Relaxed structures from a DFT study of HfCl4 adsorbed on bare rutile GeO2(110)

They can include metastable forms and reference structures, such as a clean host or a free molecule. Learned potentials proposed many of the starting structures, and made any amorphous part.

A slab (Cl4Ge48HfO96), relaxed in r2SCAN+rVV10 with the first 72 atoms held:
149
Lattice="10.6193 0 0 3.3333 10.0826 0 0 0 33" pbc="T T F"
O 6.471 0.84 5
O 8.796 2.521 5
O 11.121 4.201 5
O 2.828 5.881 5
O 5.153 7.562 5
O 7.479 9.242 5
Ge 5.308 0 6.067
Ge 7.633 1.681 6.067
Ge 9.959 3.361 6.067
Ge 12.284 5.041 6.067
Ge 3.99 6.722 6.067
Ge 6.316 8.402 6.067
O 8.778 0.096 6.162
O 4.163 1.584 6.163
O 11.103 1.776 6.162
O 6.489 3.264 6.163
O 2.809 3.457 6.162
O 8.814 4.944 6.163
O 5.135 5.137 6.162
O 11.139 6.625 6.163
O 7.46 6.818 6.162
O 2.846 8.305 6.163
O 9.786 8.498 6.162
O 5.171 9.986 6.163
Ge 10.618 0 6.459
Ge 2.324 1.68 6.459
Ge 4.649 3.361 6.459
Ge 6.975 5.041 6.459
Ge 9.3 6.722 6.459
Ge 11.626 8.402 6.459
O 6.47 0.84 7.44
O 8.796 2.52 7.44
O 11.121 4.2 7.44
O 2.827 5.881 7.44
O 5.153 7.561 7.44
O 7.478 9.242 7.44
O 10.617 0 8.256
O 2.323 1.68 8.256
O 4.649 3.361 8.256
O 6.974 5.041 8.256
O 9.299 6.722 8.256
O 11.625 8.402 8.256
Ge 6.47 0.84 9.282
Ge 8.795 2.52 9.282
Ge 11.121 4.2 9.282
Ge 2.827 5.881 9.282
Ge 5.152 7.561 9.282
Ge 7.478 9.242 9.282
O 8.347 0.692 9.391
O 4.593 0.988 9.39
O 10.672 2.372 9.391
O 6.918 2.668 9.39
O 2.378 4.053 9.391
O 9.244 4.349 9.39
O 4.704 5.733 9.391
O 11.569 6.029 9.39
O 7.029 7.413 9.391
O 3.276 7.71 9.39
O 9.355 9.094 9.391
O 5.601 9.39 9.39
Ge 1.161 0.84 9.512
Ge 3.486 2.52 9.512
Ge 5.811 4.201 9.512
Ge 8.137 5.881 9.512
Ge 10.462 7.562 9.512
Ge 12.788 9.242 9.512
O 10.617 -0.001 10.677
O 2.323 1.68 10.677
O 4.649 3.36 10.677
O 6.974 5.041 10.677
O 9.3 6.721 10.677
O 11.625 8.402 10.677
O 2.827 5.881 11.245
O 5.156 7.56 11.25
O 7.481 9.239 11.247
O 6.487 0.854 11.262
O 8.791 2.525 11.274
O 11.097 4.192 11.253
Ge 5.314 0.011 12.402
Ge 12.277 5.031 12.39
Ge 3.984 6.726 12.413
Ge 6.314 8.41 12.418
O 8.746 0.137 12.549
O 4.2 1.536 12.531
Ge 7.658 1.692 12.482
O 11.073 1.819 12.548
O 6.515 3.22 12.544
Ge 9.936 3.336 12.478
O 2.774 3.506 12.525
O 5.093 5.192 12.527
O 11.178 6.577 12.526
O 7.423 6.869 12.545
O 2.88 8.251 12.535
O 9.751 8.55 12.522
O 5.209 9.933 12.534
Ge 2.325 1.678 12.648
Ge 4.643 3.36 12.635
O 8.841 4.907 12.561
Ge 6.965 5.035 12.597
Ge 9.308 6.731 12.591
Ge 11.627 8.404 12.646
Ge 10.616 0.001 12.656
O 11.149 4.212 13.648
O 6.456 0.821 13.674
O 8.794 2.509 13.749
O 2.827 5.88 13.671
O 5.14 7.566 13.667
O 7.479 9.253 13.669
O 2.343 1.667 14.491
O 4.621 3.374 14.481
O 6.93 5.037 14.461
O 9.325 6.771 14.45
O 11.62 8.392 14.497
O 3.343 10.06 14.496
Ge 11.13 4.203 15.433
Ge 6.461 0.839 15.464
Ge 2.83 5.885 15.466
Ge 5.149 7.566 15.461
Ge 7.472 9.236 15.472
O 9.296 4.362 15.578
Ge 8.154 5.879 15.576
O 7.004 7.434 15.64
O 10.68 2.453 15.699
O 6.897 2.633 15.686
O 8.263 0.719 15.753
O 4.634 0.926 15.772
Ge 8.792 2.54 15.775
O 2.348 4.123 15.765
Ge 5.784 4.164 15.818
O 4.695 5.783 15.778
O 11.59 5.984 15.765
O 3.312 7.646 15.779
O 9.302 9.112 15.788
O 5.647 9.317 15.802
Ge 1.147 0.86 15.864
Ge 3.478 2.515 15.871
Ge 10.473 7.566 15.864
Ge 12.765 9.257 15.868
O 10.593 0.022 16.924
O 2.326 1.675 16.935
O 4.646 3.375 16.934
O 7.062 5.093 16.875
O 9.213 6.626 16.887
O 11.617 8.38 16.949
Cl 8.807 2.76 17.995
Hf 8.042 5.775 18.626
Cl 7.144 7.935 18.859
Cl 10.071 5.655 19.756
Cl 6.584 4.67 20.042

A slab (Cl4Ge48HfO96), relaxed in r2SCAN+rVV10 with the first 72 atoms held:
149
Lattice="10.6193 0 0 3.3333 10.0826 0 0 0 33" pbc="T T F"
O 6.471 0.84 5
O 8.796 2.521 5
O 11.121 4.201 5
O 2.828 5.881 5
O 5.153 7.562 5
O 7.479 9.242 5
Ge 5.308 0 6.067
Ge 7.633 1.681 6.067
Ge 9.959 3.361 6.067
Ge 12.284 5.041 6.067
Ge 3.99 6.722 6.067
Ge 6.316 8.402 6.067
O 8.778 0.096 6.162
O 4.163 1.584 6.163
O 11.103 1.776 6.162
O 6.489 3.264 6.163
O 2.809 3.457 6.162
O 8.814 4.944 6.163
O 5.135 5.137 6.162
O 11.139 6.625 6.163
O 7.46 6.818 6.162
O 2.846 8.305 6.163
O 9.786 8.498 6.162
O 5.171 9.986 6.163
Ge 10.618 0 6.459
Ge 2.324 1.68 6.459
Ge 4.649 3.361 6.459
Ge 6.975 5.041 6.459
Ge 9.3 6.722 6.459
Ge 11.626 8.402 6.459
O 6.47 0.84 7.44
O 8.796 2.52 7.44
O 11.121 4.2 7.44
O 2.827 5.881 7.44
O 5.153 7.561 7.44
O 7.478 9.242 7.44
O 10.617 0 8.256
O 2.323 1.68 8.256
O 4.649 3.361 8.256
O 6.974 5.041 8.256
O 9.299 6.722 8.256
O 11.625 8.402 8.256
Ge 6.47 0.84 9.282
Ge 8.795 2.52 9.282
Ge 11.121 4.2 9.282
Ge 2.827 5.881 9.282
Ge 5.152 7.561 9.282
Ge 7.478 9.242 9.282
O 8.347 0.692 9.391
O 4.593 0.988 9.39
O 10.672 2.372 9.391
O 6.918 2.668 9.39
O 2.378 4.053 9.391
O 9.244 4.349 9.39
O 4.704 5.733 9.391
O 11.569 6.029 9.39
O 7.029 7.413 9.391
O 3.276 7.71 9.39
O 9.355 9.094 9.391
O 5.601 9.39 9.39
Ge 1.161 0.84 9.512
Ge 3.486 2.52 9.512
Ge 5.811 4.201 9.512
Ge 8.137 5.881 9.512
Ge 10.462 7.562 9.512
Ge 12.788 9.242 9.512
O 10.617 -0.001 10.677
O 2.323 1.68 10.677
O 4.649 3.36 10.677
O 6.974 5.041 10.677
O 9.3 6.721 10.677
O 11.625 8.402 10.677
O 6.471 0.836 11.247
O 8.795 2.517 11.25
O 11.121 4.201 11.245
O 2.843 5.901 11.253
O 5.149 7.567 11.274
O 7.459 9.231 11.262
Ge 7.625 1.684 12.418
Ge 9.956 3.368 12.413
Ge 1.675 5.044 12.39
Ge 8.628 10.079 12.402
O 8.741 0.147 12.545
O 4.196 1.534 12.531
O 11.063 1.832 12.527
O 6.526 3.211 12.535
O 2.773 3.506 12.525
O 8.854 4.894 12.535
O 5.103 5.179 12.548
O 11.172 6.573 12.526
Ge 4.019 6.734 12.478
O 7.431 6.861 12.548
Ge 6.296 8.382 12.482
O 9.747 8.547 12.522
O 5.204 9.946 12.544
Ge 0.006 0.006 12.597
Ge 2.325 1.686 12.635
Ge 4.649 3.359 12.648
Ge 9.296 6.72 12.646
O 2.872 8.268 12.561
Ge 11.613 8.397 12.591
Ge 6.973 5.042 12.656
O 2.807 5.858 13.648
O 6.459 0.842 13.669
O 8.795 2.533 13.667
O 11.122 4.2 13.67
O 5.163 7.56 13.749
O 7.501 9.249 13.674
O 0.014 0.041 14.461
O 2.318 1.71 14.481
O 4.654 3.338 14.491
O 6.991 5.023 14.496
O 9.31 6.723 14.496
O 11.569 8.393 14.45
Ge 2.822 5.873 15.433
Ge 6.477 0.843 15.472
Ge 8.792 2.526 15.461
Ge 11.116 4.199 15.466
Ge 7.481 9.251 15.463
O 8.335 0.722 15.641
O 3.246 7.664 15.578
Ge 12.783 9.226 15.576
O 4.624 5.751 15.699
O 5.641 9.399 15.685
Ge 1.203 0.854 15.818
O 4.639 0.929 15.771
O 10.628 2.396 15.778
O 6.973 2.602 15.802
O 2.321 4.104 15.764
O 9.292 4.294 15.778
O 11.606 5.995 15.764
O 7.03 7.502 15.753
Ge 5.135 7.571 15.773
O 9.354 9.15 15.788
Ge 3.493 2.527 15.871
Ge 5.796 4.22 15.864
Ge 8.129 5.907 15.868
Ge 10.454 7.552 15.865
O 2.31 1.686 16.934
O 4.652 3.356 16.935
O 6.959 5.071 16.924
O 9.322 6.722 16.949
O 11.742 8.453 16.886
O 13.874 10.015 16.876
Cl 4.921 7.627 17.994
Hf 12.927 9.289 18.627
Cl 7.829 0.739 18.867
Cl 12.399 7.318 19.744
Cl 0.48 0.233 20.053

A slab (Cl4Ge48HfO96), relaxed in r2SCAN+rVV10 with the first 72 atoms held:
149
Lattice="10.6193 0 0 3.3333 10.0826 0 0 0 33" pbc="T T F"
O 6.471 0.84 5
O 8.796 2.521 5
O 11.121 4.201 5
O 2.828 5.881 5
O 5.153 7.562 5
O 7.479 9.242 5
Ge 5.308 0 6.067
Ge 7.633 1.681 6.067
Ge 9.959 3.361 6.067
Ge 12.284 5.041 6.067
Ge 3.99 6.722 6.067
Ge 6.316 8.402 6.067
O 8.778 0.096 6.162
O 4.163 1.584 6.163
O 11.103 1.776 6.162
O 6.489 3.264 6.163
O 2.809 3.457 6.162
O 8.814 4.944 6.163
O 5.135 5.137 6.162
O 11.139 6.625 6.163
O 7.46 6.818 6.162
O 2.846 8.305 6.163
O 9.786 8.498 6.162
O 5.171 9.986 6.163
Ge 10.618 0 6.459
Ge 2.324 1.68 6.459
Ge 4.649 3.361 6.459
Ge 6.975 5.041 6.459
Ge 9.3 6.722 6.459
Ge 11.626 8.402 6.459
O 6.47 0.84 7.44
O 8.796 2.52 7.44
O 11.121 4.2 7.44
O 2.827 5.881 7.44
O 5.153 7.561 7.44
O 7.478 9.242 7.44
O 10.617 0 8.256
O 2.323 1.68 8.256
O 4.649 3.361 8.256
O 6.974 5.041 8.256
O 9.299 6.722 8.256
O 11.625 8.402 8.256
Ge 6.47 0.84 9.282
Ge 8.795 2.52 9.282
Ge 11.121 4.2 9.282
Ge 2.827 5.881 9.282
Ge 5.152 7.561 9.282
Ge 7.478 9.242 9.282
O 8.347 0.692 9.391
O 4.593 0.988 9.39
O 10.672 2.372 9.391
O 6.918 2.668 9.39
O 2.378 4.053 9.391
O 9.244 4.349 9.39
O 4.704 5.733 9.391
O 11.569 6.029 9.39
O 7.029 7.413 9.391
O 3.276 7.71 9.39
O 9.355 9.094 9.391
O 5.601 9.39 9.39
Ge 1.161 0.84 9.512
Ge 3.486 2.52 9.512
Ge 5.811 4.201 9.512
Ge 8.137 5.881 9.512
Ge 10.462 7.562 9.512
Ge 12.788 9.242 9.512
O 10.617 -0.001 10.677
O 2.323 1.68 10.677
O 4.649 3.36 10.677
O 6.974 5.041 10.677
O 9.3 6.721 10.677
O 11.625 8.402 10.677
O 6.47 0.84 11.245
O 8.795 2.525 11.25
O 11.119 4.205 11.248
O 2.845 5.893 11.262
O 5.155 7.557 11.274
O 7.462 9.223 11.253
Ge 7.635 1.673 12.413
Ge 9.965 3.357 12.418
Ge 1.677 5.044 12.402
Ge 8.629 10.079 12.39
O 8.737 0.146 12.535
O 4.198 1.535 12.526
O 11.065 1.83 12.534
O 6.527 3.208 12.527
O 2.775 3.507 12.53
O 8.85 4.893 12.546
O 5.101 5.177 12.544
O 11.177 6.576 12.522
Ge 4.009 6.741 12.482
O 2.874 8.262 12.549
Ge 6.285 8.389 12.478
O 9.752 8.55 12.526
O 5.202 9.944 12.548
Ge 2.322 1.682 12.648
Ge 4.646 3.355 12.635
Ge 6.965 5.035 12.598
Ge 9.311 6.727 12.591
O 7.433 6.856 12.56
Ge 11.627 8.403 12.646
Ge 10.617 -0.001 12.656
O 7.497 9.265 13.648
O 6.469 0.84 13.67
O 8.796 2.507 13.667
O 11.132 4.199 13.669
O 2.804 5.874 13.674
O 5.141 7.563 13.749
O 10.599 0.019 14.496
O 2.317 1.704 14.491
O 4.653 3.331 14.481
O 6.957 5.001 14.461
O 9.354 6.731 14.45
O 11.614 8.401 14.497
Ge 7.482 9.25 15.433
Ge 6.474 0.842 15.466
Ge 8.799 2.515 15.461
Ge 11.113 4.198 15.472
Ge 2.823 5.873 15.464
O 9.256 4.319 15.64
Ge 8.14 5.898 15.576
O 7.058 7.459 15.579
O 4.663 5.724 15.686
O 5.68 9.373 15.699
O 8.298 0.747 15.779
O 4.65 0.937 15.764
O 10.617 2.439 15.802
O 6.962 2.645 15.777
O 2.332 4.112 15.772
Ge 5.768 4.186 15.818
O 11.57 5.974 15.788
O 3.274 7.621 15.753
Ge 5.17 7.553 15.775
O 9.318 9.128 15.765
Ge 1.175 0.821 15.864
Ge 3.478 2.515 15.871
Ge 10.469 7.571 15.864
Ge 12.795 9.216 15.868
O 2.319 1.685 16.935
O 4.661 3.354 16.934
O 7.051 5.108 16.875
O 9.181 6.669 16.887
O 11.602 8.401 16.949
O 3.345 10.053 16.924
Cl 5.383 7.498 17.995
Hf 8.005 5.826 18.626
Cl 9.773 4.295 18.86
Cl 8.528 7.791 19.755
Cl 6.497 4.79 20.044

A slab (Cl4Ge48HfO96), relaxed in r2SCAN+rVV10 with the first 72 atoms held:
149
Lattice="10.6193 0 0 3.3333 10.0826 0 0 0 33" pbc="T T F"
O 6.471 0.84 5
O 8.796 2.521 5
O 11.121 4.201 5
O 2.828 5.881 5
O 5.153 7.562 5
O 7.479 9.242 5
Ge 5.308 0 6.067
Ge 7.633 1.681 6.067
Ge 9.959 3.361 6.067
Ge 12.284 5.041 6.067
Ge 3.99 6.722 6.067
Ge 6.316 8.402 6.067
O 8.778 0.096 6.162
O 4.163 1.584 6.163
O 11.103 1.776 6.162
O 6.489 3.264 6.163
O 2.809 3.457 6.162
O 8.814 4.944 6.163
O 5.135 5.137 6.162
O 11.139 6.625 6.163
O 7.46 6.818 6.162
O 2.846 8.305 6.163
O 9.786 8.498 6.162
O 5.171 9.986 6.163
Ge 10.618 0 6.459
Ge 2.324 1.68 6.459
Ge 4.649 3.361 6.459
Ge 6.975 5.041 6.459
Ge 9.3 6.722 6.459
Ge 11.626 8.402 6.459
O 6.47 0.84 7.44
O 8.796 2.52 7.44
O 11.121 4.2 7.44
O 2.827 5.881 7.44
O 5.153 7.561 7.44
O 7.478 9.242 7.44
O 10.617 0 8.256
O 2.323 1.68 8.256
O 4.649 3.361 8.256
O 6.974 5.041 8.256
O 9.299 6.722 8.256
O 11.625 8.402 8.256
Ge 6.47 0.84 9.282
Ge 8.795 2.52 9.282
Ge 11.121 4.2 9.282
Ge 2.827 5.881 9.282
Ge 5.152 7.561 9.282
Ge 7.478 9.242 9.282
O 8.347 0.692 9.391
O 4.593 0.988 9.39
O 10.672 2.372 9.391
O 6.918 2.668 9.39
O 2.378 4.053 9.391
O 9.244 4.349 9.39
O 4.704 5.733 9.391
O 11.569 6.029 9.39
O 7.029 7.413 9.391
O 3.276 7.71 9.39
O 9.355 9.094 9.391
O 5.601 9.39 9.39
Ge 1.161 0.84 9.512
Ge 3.486 2.52 9.512
Ge 5.811 4.201 9.512
Ge 8.137 5.881 9.512
Ge 10.462 7.562 9.512
Ge 12.788 9.242 9.512
O 10.617 -0.001 10.677
O 2.323 1.68 10.677
O 4.649 3.36 10.677
O 6.974 5.041 10.677
O 9.3 6.721 10.677
O 11.625 8.402 10.677
O 11.121 4.2 11.245
O 2.831 5.88 11.249
O 5.156 7.558 11.247
O 6.466 0.844 11.274
O 8.772 2.511 11.253
O 7.495 9.256 11.262
Ge 9.952 3.35 12.39
Ge 12.278 5.045 12.413
Ge 3.989 6.729 12.418
Ge 6.322 8.412 12.402
Ge 5.332 0.011 12.482
O 8.748 0.138 12.548
O 4.19 1.539 12.544
Ge 7.611 1.655 12.478
O 11.068 1.826 12.525
O 2.768 3.511 12.527
O 8.852 4.897 12.526
O 5.097 5.188 12.545
O 11.174 6.571 12.535
O 7.425 6.87 12.522
O 2.884 8.252 12.534
O 9.754 8.539 12.548
O 5.208 9.938 12.53
Ge 2.317 1.679 12.635
O 6.516 3.226 12.56
Ge 4.64 3.354 12.598
Ge 6.982 5.05 12.591
Ge 9.302 6.723 12.646
Ge 3.333 10.08 12.647
Ge 11.625 8.402 12.656
O 8.824 2.531 13.648
O 6.468 0.828 13.749
O 11.121 4.199 13.67
O 2.815 5.885 13.667
O 5.154 7.572 13.669
O 7.464 9.222 13.674
O 6.999 5.09 14.45
O 2.296 1.693 14.481
O 4.605 3.357 14.461
O 9.295 6.711 14.497
O 11.637 8.379 14.496
O 3.352 10.069 14.491
Ge 8.805 2.522 15.432
Ge 11.125 4.204 15.466
Ge 2.824 5.885 15.461
Ge 5.147 7.554 15.472
Ge 7.469 9.24 15.463
O 6.971 2.681 15.577
Ge 5.828 4.199 15.577
O 4.679 5.753 15.641
O 8.355 0.772 15.698
O 4.572 0.952 15.685
Ge 6.467 0.859 15.771
O 10.642 2.441 15.764
Ge 3.459 2.483 15.818
O 2.37 4.101 15.777
O 9.266 4.303 15.764
O 11.607 5.965 15.778
O 6.977 7.431 15.788
O 3.322 7.636 15.802
O 9.271 9.12 15.754
O 5.643 9.327 15.771
Ge 1.153 0.835 15.871
Ge 8.149 5.884 15.866
Ge 10.44 7.576 15.868
Ge 12.774 9.261 15.864
O 2.322 1.693 16.934
O 4.737 3.409 16.875
O 6.889 4.944 16.886
O 9.293 6.699 16.949
O 11.601 8.424 16.924
O 3.334 10.076 16.935
Cl 6.482 1.082 17.994
Hf 5.725 4.07 18.629
Cl 4.821 6.227 18.87
Cl 7.766 3.958 19.741
Cl 4.279 2.964 20.057
